Relaxed crystal structures

LaPtNbO6 (F-43m), relaxed in r2SCAN:
{"group": "F-43m", "cell": {"a": 7.832}, "sites": [["La", "4a", 0, 0, 0], ["Pt", "4c", 0.25, 0.25, 0.25], ["Nb", "4d", 0.75, 0.75, 0.75], ["O", "24g", 0.5009, 0.25, 0.25]]}

LaPtNbO6 (P312), relaxed in r2SCAN:
{"group": "P312", "cell": {"a": 5.257, "c": 5.236}, "sites": [["La", "1a", 0, 0, 0], ["Pt", "1d", "1/3", "2/3", 0.5], ["Nb", "1f", "2/3", "1/3", 0.5], ["O", "6l", 0.3676, 0.0034, 0.2882]]}

LaPtNbO6 (Pna21), relaxed in r2SCAN:
{"group": "Pna2_1", "cell": {"a": 11.139, "b": 5.475, "c": 7.62}, "sites": [["La", "4a", 0.0452, 0.545, 0.25], ["Nb", "4a", 0.1482, 0.0582, 0.9949], ["Pt", "4a", 0.1337, 0.0504, 0.4994], ["O", "4a", 0.9756, 0.2374, 0.0359], ["O", "4a", 0.9774, 0.2237, 0.4613], ["O", "4a", 0.2084, 0.3781, 0.0509], ["O", "4a", 0.2191, 0.3626, 0.4433], ["O", "4a", 0.1413, 0.9565, 0.2434], ["O", "4a", 0.1234, 0.1578, 0.7496]]}

LaPtNbO6 (P21/c), relaxed in r2SCAN:
{"group": "P2_1/n", "cell": {"a": 5.472, "b": 11.124, "c": 7.629, "beta": 89.74}, "sites": [["La", "4e", 0.5446, 0.0485, 0.2452], ["Nb", "4e", 0.0559, 0.1449, 0.9934], ["Pt", "4e", 0.055, 0.1338, 0.4987], ["O", "4e", 0.2297, 0.9771, 0.0349], ["O", "4e", 0.2323, 0.9757, 0.4602], ["O", "4e", 0.3735, 0.2117, 0.0499], ["O", "4e", 0.3664, 0.2181, 0.4421], ["O", "4e", 0.958, 0.1408, 0.2437], ["O", "4e", 0.1586, 0.122, 0.7489]]}

LaPtNbO6 (P21/c), relaxed in r2SCAN:
{"group": "P2_1/n", "cell": {"a": 5.788, "b": 5.47, "c": 14.696, "beta": 89.79}, "sites": [["La", "4e", 0.2182, 0.7628, 0.0006], ["Nb", "4e", 0.3486, 0.3292, 0.1717], ["Pt", "4e", 0.6519, 0.828, 0.1749], ["O", "4e", 0.1235, 0.3966, 0.0898], ["O", "4e", 0.4461, 0.0439, 0.0968], ["O", "4e", 0.1415, 0.1724, 0.263], ["O", "4e", 0.9108, 0.9182, 0.0935], ["O", "4e", 0.5786, 0.531, 0.0999], ["O", "4e", 0.8684, 0.6526, 0.2578]]}

LaPtNbO6 (P21/m), relaxed in r2SCAN:
{"group": "P2_1/m", "cell": {"a": 5.518, "b": 5.482, "c": 8.048, "beta": 90.04}, "sites": [["La", "2e", 0.247, 0.25, 0.0013], ["Pt", "2e", 0.749, 0.25, 0.2479], ["Nb", "2e", 0.7512, 0.25, 0.7119], ["O", "2e", 0.7034, 0.25, 0.4928], ["O", "2e", 0.8005, 0.25, 0.0052], ["O", "4f", 0.0076, 0.5025, 0.2505], ["O", "4f", 0.4975, 0.5045, 0.2024]]}

LaPtNbO6 (P-1), relaxed in r2SCAN:
{"group": "P-1", "cell": {"a": 5.709, "b": 5.387, "c": 29.906, "alpha": 85.53, "beta": 89.96, "gamma": 89.61}, "sites": [["Nb", "2i", 0.6898, 0.2497, -0.0001], ["Nb", "2i", 0.6886, 0.2703, 0.1786], ["Nb", "2i", 0.311, 0.7728, 0.1784], ["Nb", "2i", 0.3418, 0.8244, 0.3552], ["La", "2i", 0.2389, 0.2611, 0.0893], ["La", "2i", 0.7602, 0.7604, 0.0892], ["La", "2i", 0.2305, 0.2856, 0.2676], ["La", "2i", 0.7695, 0.7742, 0.2675], ["Pt", "2i", 0.6601, 0.3194, 0.3559], ["Pt", "2i", 0.141, 0.2797, 0.4295], ["Pt", "2i", 0.8602, 0.7802, 0.4293], ["Pt", "2i", 0.3602, 0.7509, 0.5], ["O", "2i", 0.5596, 0.4925, 0.0398], ["O", "2i", 0.4398, -0.0073, 0.0398], ["O", "2i", 0.9022, 0.1167, 0.0424], ["O", "2i", 0.0974, 0.6172, 0.0423], ["O", "2i", 0.9004, 0.4032, 0.1361], ["O", "2i", 0.0979, 0.9044, 0.1359], ["O", "2i", 0.5588, 0.0282, 0.1389], ["O", "2i", 0.4402, 0.5296, 0.1387], ["O", "2i", 0.558, 0.5128, 0.2185], ["O", "2i", 0.4382, 0.0135, 0.2186], ["O", "2i", 0.9037, 0.1345, 0.2202], ["O", "2i", 0.0957, 0.6354, 0.22], ["O", "2i", 0.1265, 0.9034, 0.3113], ["O", "2i", 0.909, 0.4244, 0.3125], ["O", "2i", 0.4446, 0.544, 0.3187], ["O", "2i", 0.5755, 0.0412, 0.3184], ["O", "2i", 0.3781, 0.1371, 0.3885], ["O", "2i", 0.6324, 0.6393, 0.388], ["O", "2i", 0.1225, 0.6236, 0.3963], ["O", "2i", 0.9045, 0.1088, 0.392], ["O", "2i", 0.1092, 0.9455, 0.4643], ["O", "2i", 0.8888, 0.4409, 0.4643], ["O", "2i", 0.3958, 0.4463, 0.4641], ["O", "2i", 0.6036, 0.946, 0.4636]]}

LaPtNbO6 (Pc), relaxed in r2SCAN:
{"group": "Pc", "cell": {"a": 29.928, "b": 5.723, "c": 5.383, "beta": 85.6}, "sites": [["Nb", "2a", 0, 0.6892, 0.25], ["Nb", "2a", 0.1785, 0.6892, 0.2726], ["Nb", "2a", 0.8215, 0.3127, 0.727], ["Nb", "2a", 0.3564, 0.3259, 0.8189], ["La", "2a", 0.0877, 0.2391, 0.2612], ["La", "2a", 0.9092, 0.7614, 0.7388], ["La", "2a", 0.2662, 0.2381, 0.284], ["La", "2a", 0.7309, 0.7766, 0.72], ["Pt", "2a", 0.6456, 0.6471, 0.1764], ["Pt", "2a", 0.433, 0.1425, 0.2705], ["Pt", "2a", 0.5744, 0.8618, 0.712], ["Pt", "2a", 0.5031, 0.3594, 0.7372], ["O", "2a", 0.0417, 0.5593, 0.4884], ["O", "2a", 0.9623, 0.4382, 0.5003], ["O", "2a", 0.044, 0.9008, 0.1196], ["O", "2a", 0.9593, 0.0979, 0.8846], ["O", "2a", 0.1378, 0.9018, 0.4069], ["O", "2a", 0.8657, 0.1007, 0.5983], ["O", "2a", 0.1408, 0.5616, 0.0231], ["O", "2a", 0.8631, 0.4415, 0.9661], ["O", "2a", 0.2203, 0.5595, 0.5107], ["O", "2a", 0.7836, 0.4379, 0.4776], ["O", "2a", 0.2224, 0.9013, 0.1409], ["O", "2a", 0.7817, 0.0963, 0.865], ["O", "2a", 0.3153, 0.1025, 0.9164], ["O", "2a", 0.6899, 0.891, 0.0772], ["O", "2a", 0.3188, 0.4385, 0.551], ["O", "2a", 0.6827, 0.5706, 0.4571], ["O", "2a", 0.3893, 0.3717, 0.1254], ["O", "2a", 0.6112, 0.6227, 0.8599], ["O", "2a", 0.3983, 0.1238, 0.617], ["O", "2a", 0.6105, 0.8982, 0.3817], ["O", "2a", 0.4676, 0.1055, 0.9346], ["O", "2a", 0.5392, 0.8869, 0.0492], ["O", "2a", 0.4663, 0.3973, 0.4335], ["O", "2a", 0.5376, 0.6089, 0.5459]]}

LaPtNbO6 (P21/m), relaxed in r2SCAN:
{"group": "P2_1/m", "cell": {"a": 11.164, "b": 7.62, "c": 5.462, "beta": 91.73}, "sites": [["La", "2e", 0.0457, 0.25, 0.5432], ["La", "2e", 0.5481, 0.25, 0.9583], ["Nb", "4f", 0.146, 0.996, 0.0538], ["Pt", "4f", 0.6337, -0.0019, 0.4452], ["O", "4f", 0.979, 0.0355, 0.2268], ["O", "4f", 0.4736, 0.042, 0.2702], ["O", "4f", 0.2104, 0.0553, 0.374], ["O", "4f", 0.7207, 0.0514, 0.1368], ["O", "2e", 0.1394, 0.25, 0.9604], ["O", "2e", 0.645, 0.25, 0.5757], ["O", "2e", 0.1213, 0.75, 0.1487], ["O", "2e", 0.6219, 0.75, 0.3112]]}

LaPtNbO6 (Pc), relaxed in r2SCAN:
{"group": "Pc", "cell": {"a": 5.268, "b": 31.994, "c": 5.502, "beta": 91.24}, "sites": [["La", "2a", 0.75, 0.0447, 0], ["La", "2a", 0.2513, 0.1375, -0.0012], ["La", "2a", 0.2441, 0.2265, 0.5042], ["La", "2a", 0.6983, 0.3157, 0.5354], ["Nb", "2a", 0.2503, 0.0489, 0.5011], ["Nb", "2a", 0.7486, 0.1325, 0.5007], ["Nb", "2a", 0.7487, 0.2326, 0.0047], ["Nb", "2a", 0.2165, 0.3188, 0.9735], ["Pt", "2a", 0.2594, 0.3964, 0.4223], ["Pt", "2a", 0.7614, 0.3963, 0.1193], ["Pt", "2a", 0.2628, 0.465, 0.9091], ["Pt", "2a", 0.7606, 0.4649, 0.6182], ["O", "2a", 0.0063, 0.0156, 0.3482], ["O", "2a", 0.4911, 0.0153, 0.6557], ["O", "2a", 0.4223, 0.0776, 0.2564], ["O", "2a", 0.07, 0.0786, 0.7373], ["O", "2a", 0.5713, 0.1032, 0.7411], ["O", "2a", 0.9205, 0.1048, 0.2521], ["O", "2a", -0.0041, 0.1668, 0.6435], ["O", "2a", 0.5034, 0.1653, 0.3502], ["O", "2a", 0.5268, 0.1962, 0.8462], ["O", "2a", 0.0146, 0.2002, 0.1336], ["O", "2a", 0.9567, 0.2672, 0.794], ["O", "2a", 0.6323, 0.2518, 0.3021], ["O", "2a", 0.1493, 0.2913, 0.2633], ["O", "2a", 0.4523, 0.2789, 0.841], ["O", "2a", 0.4436, 0.3595, 0.175], ["O", "2a", 0.9375, 0.3677, 0.3887], ["O", "2a", 0.3527, 0.3532, 0.6773], ["O", "2a", 0.9037, 0.349, 0.9086], ["O", "2a", 0.5816, 0.4309, 0.3642], ["O", "2a", 0.0856, 0.4307, 0.1591], ["O", "2a", 0.574, 0.4289, 0.8545], ["O", "2a", 0.0753, 0.4296, 0.6687], ["O", "2a", 0.4421, 0.5012, 0.1585], ["O", "2a", 0.9404, 0.501, 0.3741]]}

LaPtNbO6 (P21/c), relaxed in HSE06:
{"group": "P2_1/n", "cell": {"a": 5.45, "b": 11.094, "c": 7.593, "beta": 89.73}, "sites": [["La", "4e", 0.5448, 0.0486, 0.245], ["Nb", "4e", 0.0553, 0.1449, 0.9933], ["Pt", "4e", 0.054, 0.1336, 0.4989], ["O", "4e", 0.2296, 0.9776, 0.0342], ["O", "4e", 0.2312, 0.9767, 0.4614], ["O", "4e", 0.3708, 0.2125, 0.0492], ["O", "4e", 0.3647, 0.2188, 0.4436], ["O", "4e", 0.9583, 0.1402, 0.2441], ["O", "4e", 0.1557, 0.1215, 0.7491]]}

LaPtNbO6 (P-1), relaxed in HSE06:
{"group": "P-1", "cell": {"a": 5.702, "b": 5.356, "c": 29.804, "alpha": 85.47, "beta": 89.9, "gamma": 89.65}, "sites": [["Nb", "2i", 0.688, 0.2497, -0.0001], ["Nb", "2i", 0.6859, 0.2726, 0.1789], ["Nb", "2i", 0.3123, 0.7753, 0.1786], ["Nb", "2i", 0.3429, 0.8261, 0.3556], ["La", "2i", 0.2384, 0.2622, 0.0894], ["La", "2i", 0.7598, 0.7614, 0.0893], ["La", "2i", 0.229, 0.2893, 0.268], ["La", "2i", 0.7688, 0.777, 0.2678], ["Pt", "2i", 0.6585, 0.321, 0.3561], ["Pt", "2i", 0.1395, 0.28, 0.4297], ["Pt", "2i", 0.8619, 0.7804, 0.4295], ["Pt", "2i", 0.3615, 0.7508, 0.5001], ["O", "2i", 0.5599, 0.4955, 0.0396], ["O", "2i", 0.4391, -0.0043, 0.0396], ["O", "2i", 0.8989, 0.1192, 0.0425], ["O", "2i", 0.1002, 0.6197, 0.0424], ["O", "2i", 0.8967, 0.4031, 0.1362], ["O", "2i", 0.1001, 0.9043, 0.1361], ["O", "2i", 0.5587, 0.0275, 0.1392], ["O", "2i", 0.4389, 0.5291, 0.1391], ["O", "2i", 0.5577, 0.5184, 0.2185], ["O", "2i", 0.4365, 0.0196, 0.2185], ["O", "2i", 0.8998, 0.14, 0.2206], ["O", "2i", 0.0985, 0.641, 0.2206], ["O", "2i", 0.1285, 0.9064, 0.3123], ["O", "2i", 0.9054, 0.4275, 0.3128], ["O", "2i", 0.4444, 0.5445, 0.3192], ["O", "2i", 0.5756, 0.0417, 0.319], ["O", "2i", 0.377, 0.1379, 0.3891], ["O", "2i", 0.634, 0.6411, 0.3882], ["O", "2i", 0.1225, 0.6235, 0.3968], ["O", "2i", 0.9009, 0.1119, 0.3933], ["O", "2i", 0.1126, 0.9432, 0.4637], ["O", "2i", 0.8857, 0.4394, 0.4636], ["O", "2i", 0.3916, 0.4435, 0.4651], ["O", "2i", 0.6078, 0.943, 0.4647]]}
